Relaxed surfaces of ZrAs (R3m)

Miller indices refer to the conventional cell with roughly a = 3.8 Å, c = 19.7 Å. A slab's termination, or an adsorbate's site, needn't be the most stable one. Unless it was free, the lattice is the bulk crystal's, which may come from another functional.

A (01-12) slab (6 As and 6 Zr atoms), relaxed in RPBE with the first 7 atoms held:
12
Lattice="3.8127 0 0 0 7.0183 0 0 0 22.8761" pbc="T T F"
As 0 0.903 6.303
Zr 1.906 6.071 6.912
As 0 4.165 7.127
Zr 1.906 2.306 7.832
As 1.906 6.945 9.385
Zr 0 4.941 9.882
As 1.906 3.123 10.441
Zr 0 1.256 11.092
As 0 5.881 12.521
Zr 1.906 3.901 12.891
Zr 1.906 0.431 13.708
As 0 2.279 13.916

A (01-12) slab (6 As and 6 Zr atoms), relaxed in RPBE with the first 7 atoms held:
12
Lattice="3.8127 0 0 0 7.0183 0 0 0 22.8761" pbc="T T F"
As 0 2.312 6.515
Zr 1.906 0.471 6.721
Zr 1.906 3.949 7.498
As 0 5.924 7.892
Zr 0 1.279 9.385
As 1.906 3.123 9.935
Zr 0 4.941 10.494
As 1.906 6.941 10.94
Zr 1.906 2.301 12.532
As 0 4.158 13.243
Zr 1.906 6.066 13.429
As 0 0.895 14.05

A (01-12) slab with N added as an adsorbate (12 As, 1 N and 12 Zr atoms), relaxed in RPBE with the first 14 atoms held:
25
Lattice="-7.6253 0 0 -3.8127 -7.0183 0 0 0 22.8761" pbc="T T F"
As -7.625 -6.115 6.303
As -3.813 -6.115 6.303
Zr -5.719 -0.948 6.912
Zr -1.906 -0.948 6.912
As -7.625 -2.854 7.127
As -3.813 -2.854 7.127
Zr -9.532 -4.712 7.832
Zr -5.719 -4.712 7.832
As -5.719 -0.073 9.385
As -1.906 -0.073 9.385
Zr -7.625 -2.078 9.882
Zr -3.813 -2.078 9.882
As -9.532 -3.895 10.441
As -5.719 -3.895 10.441
Zr -7.668 -5.715 11.035
Zr -3.77 -5.715 11.035
As -7.579 -1.086 12.434
As -3.858 -1.086 12.434
Zr -5.719 -3.117 12.878
Zr -1.906 -2.892 13.443
Zr -9.531 -6.523 13.655
As -7.576 -4.765 13.905
As -3.861 -4.765 13.905
Zr -5.718 -6.853 13.975
N -1.904 -1.56 14.882

A (01-12) slab with N added as an adsorbate (12 As, 1 N and 12 Zr atoms), relaxed in RPBE with the first 14 atoms held:
25
Lattice="-7.6253 0 0 -3.8127 -7.0183 0 0 0 22.8761" pbc="T T F"
As -7.625 -6.115 6.303
As -3.813 -6.115 6.303
Zr -5.719 -0.948 6.912
Zr -1.906 -0.948 6.912
As -7.625 -2.854 7.127
As -3.813 -2.854 7.127
Zr -9.532 -4.712 7.832
Zr -5.719 -4.712 7.832
As -5.719 -0.073 9.385
As -1.906 -0.073 9.385
Zr -7.625 -2.078 9.882
Zr -3.813 -2.078 9.882
As -9.532 -3.895 10.441
As -5.719 -3.895 10.441
Zr -7.625 -5.749 11.098
Zr -3.813 -5.722 11.071
As -7.625 -1.106 12.394
As -3.813 -1.127 12.641
Zr -5.819 -3.118 12.891
Zr -1.806 -3.118 12.891
Zr -9.728 -6.588 13.87
Zr -5.523 -6.588 13.87
As -3.813 -4.53 13.899
As -7.625 -4.822 13.972
N -3.813 -6.257 14.996

A (01-12) slab (12 As and 12 Zr atoms), relaxed in RPBE with the first 14 atoms held:
24
Lattice="-7.6253 0 0 -3.8127 -7.0183 0 0 0 22.8761" pbc="T T F"
As -7.625 -6.115 6.303
As -3.813 -6.115 6.303
Zr -5.719 -0.948 6.912
Zr -1.906 -0.948 6.912
As -7.625 -2.854 7.127
As -3.813 -2.854 7.127
Zr -9.532 -4.712 7.832
Zr -5.719 -4.712 7.832
As -5.719 -0.073 9.385
As -1.906 -0.073 9.385
Zr -7.625 -2.078 9.882
Zr -3.813 -2.078 9.882
As -9.532 -3.895 10.441
As -5.719 -3.895 10.441
Zr -7.625 -5.762 11.09
Zr -3.813 -5.762 11.09
As -7.625 -1.136 12.52
As -3.812 -1.137 12.52
Zr -5.719 -3.116 12.891
Zr -1.906 -3.116 12.892
Zr -9.531 -6.589 13.707
Zr -5.718 -6.587 13.707
As -7.625 -4.739 13.918
As -3.812 -4.739 13.918

A (01-15) slab (6 As and 6 Zr atoms), relaxed in RPBE with the first 7 atoms held:
12
Lattice="3.8127 0 0 1.9063 8.6426 0 0 0 20.6514" pbc="T T F"
As 1.906 4.563 6.15
Zr 3.813 2.681 6.417
Zr 3.813 6.47 6.71
As 1.906 8.564 6.672
Zr 1.906 0.618 8.796
As 3.813 2.536 8.953
Zr 1.906 4.433 9.091
As 3.813 6.515 9.326
Zr 1.906 7.302 11.147
Zr 3.813 2.542 11.529
As 1.906 0.531 11.78
As 1.906 4.549 11.881

A (01-15) slab (6 As and 6 Zr atoms), relaxed in RPBE with the first 6 atoms held:
12
Lattice="3.8127 0 0 1.9063 8.6426 0 0 0 20.6514" pbc="T T F"
As 1.906 4.541 6.263
As 1.906 0.527 6.367
Zr 3.813 2.536 6.621
Zr 1.906 7.295 6.993
As 3.813 6.481 8.796
Zr 1.906 4.433 9.06
As 3.813 2.499 9.151
Zr 1.906 0.533 9.373
Zr 3.813 6.416 11.442
As 1.906 8.513 11.479
Zr 3.813 2.633 11.69
As 1.906 4.508 11.992

A (01-15) slab with N added as an adsorbate (12 As, 1 N and 12 Zr atoms), relaxed in RPBE with the first 12 atoms held:
25
Lattice="7.6253 0 0 1.9063 8.6426 0 0 0 20.6514" pbc="T T F"
As 1.906 4.541 6.263
As 5.719 4.541 6.263
As 1.906 0.527 6.367
As 5.719 0.527 6.367
Zr 3.813 2.536 6.621
Zr 7.625 2.536 6.621
Zr 1.906 7.295 6.993
Zr 5.719 7.295 6.993
As 3.813 6.481 8.796
As 7.625 6.481 8.796
Zr 1.906 4.433 9.06
Zr 5.719 4.433 9.06
As 3.807 2.529 9.232
As 7.631 2.515 9.232
Zr 1.927 0.548 9.313
Zr 5.697 0.562 9.312
Zr 3.674 6.534 11.43
Zr 7.754 6.52 11.43
As 5.712 8.542 11.394
As 1.907 8.602 11.379
As 5.706 4.938 11.786
Zr 4.098 2.656 11.943
Zr 7.327 2.708 11.937
As 1.907 4.521 12.095
N 5.718 2.342 12.996

A (01-15) slab with N added as an adsorbate (12 As, 1 N and 12 Zr atoms), relaxed in RPBE with the first 12 atoms held:
25
Lattice="7.6253 0 0 1.9063 8.6426 0 0 0 20.6514" pbc="T T F"
As 1.906 4.541 6.263
As 5.719 4.541 6.263
As 1.906 0.527 6.367
As 5.719 0.527 6.367
Zr 3.813 2.536 6.621
Zr 7.625 2.536 6.621
Zr 1.906 7.295 6.993
Zr 5.719 7.295 6.993
As 3.813 6.481 8.796
As 7.625 6.481 8.796
Zr 1.906 4.433 9.06
Zr 5.719 4.433 9.06
As 3.827 2.487 9.159
As 7.607 2.497 9.16
Zr 5.728 0.517 9.4
Zr 1.892 0.561 9.675
Zr 7.586 6.314 11.435
Zr 3.879 6.413 11.465
As 5.859 8.378 11.527
As 9.368 8.374 11.514
N 1.9 1.603 11.648
Zr 3.6 2.614 11.706
Zr 7.838 2.618 11.713
As 5.703 4.474 12.086
As 1.939 4.704 12.125

A (01-15) slab (12 As and 12 Zr atoms), relaxed in RPBE with the first 12 atoms held:
24
Lattice="7.6253 0 0 1.9063 8.6426 0 0 0 20.6514" pbc="T T F"
As 1.906 4.541 6.263
As 5.719 4.541 6.263
As 1.906 0.527 6.367
As 5.719 0.527 6.367
Zr 3.813 2.536 6.621
Zr 7.625 2.536 6.621
Zr 1.906 7.295 6.993
Zr 5.719 7.295 6.993
As 3.813 6.481 8.796
As 7.625 6.481 8.796
Zr 1.906 4.433 9.06
Zr 5.719 4.433 9.06
As 3.813 2.499 9.15
As 7.626 2.498 9.15
Zr 1.908 0.533 9.378
Zr 5.72 0.534 9.38
Zr 3.813 6.412 11.441
Zr 7.626 6.411 11.441
As 1.908 8.51 11.488
As 5.722 8.51 11.487
Zr 3.818 2.627 11.69
Zr 7.625 2.627 11.691
As 1.908 4.502 11.993
As 5.72 4.505 11.994
